Relaxed crystal structures

LiTaCoIn (F-43m), relaxed in r2SCAN:
{"group": "F-43m", "cell": {"a": 6.108}, "sites": [["In", "4a", 0, 0, 0], ["Ta", "4b", 0.5, 0.5, 0.5], ["Co", "4c", 0.25, 0.25, 0.25], ["Li", "4d", 0.75, 0.75, 0.75]]}

LiZrPdIn (F-43m), relaxed in r2SCAN:
{"group": "F-43m", "cell": {"a": 6.51}, "sites": [["In", "4a", 0, 0, 0], ["Zr", "4b", 0.5, 0.5, 0.5], ["Pd", "4c", 0.25, 0.25, 0.25], ["Li", "4d", 0.75, 0.75, 0.75]]}

ScMgPdIn (F-43m), relaxed in r2SCAN:
{"group": "F-43m", "cell": {"a": 6.667}, "sites": [["In", "4a", 0, 0, 0], ["Sc", "4b", 0.5, 0.5, 0.5], ["Pd", "4c", 0.25, 0.25, 0.25], ["Mg", "4d", 0.75, 0.75, 0.75]]}

LiHfPdIn (F-43m), relaxed in r2SCAN:
{"group": "F-43m", "cell": {"a": 6.471}, "sites": [["In", "4a", 0, 0, 0], ["Hf", "4b", 0.5, 0.5, 0.5], ["Pd", "4c", 0.25, 0.25, 0.25], ["Li", "4d", 0.75, 0.75, 0.75]]}

Li2Ti2NiPdIn2 (P-4m2), relaxed in r2SCAN:
{"group": "P-4m2", "cell": {"a": 4.392, "c": 6.264}, "sites": [["Ni", "1a", 0, 0, 0], ["Pd", "1c", 0.5, 0.5, 0.5], ["Li", "1b", 0.5, 0.5, 0], ["Li", "1d", 0, 0, 0.5], ["In", "2g", 0, 0.5, 0.241], ["Ti", "2g", 0, 0.5, 0.7587]]}

LiVRhIn (F-43m), relaxed in r2SCAN:
{"group": "F-43m", "cell": {"a": 6.169}, "sites": [["In", "4a", 0, 0, 0], ["V", "4b", 0.5, 0.5, 0.5], ["Rh", "4c", 0.25, 0.25, 0.25], ["Li", "4d", 0.75, 0.75, 0.75]]}

LiTiPtIn (P4/nmm), relaxed in r2SCAN:
{"group": "P4/nmm", "origin": 2, "cell": {"a": 4.738, "c": 5.921}, "sites": [["Pt", "2a", 0.75, 0.25, 0], ["Li", "2b", 0.75, 0.25, 0.5], ["Ti", "2c", 0.25, 0.25, 0.1996], ["In", "2c", 0.25, 0.25, 0.7113]]}
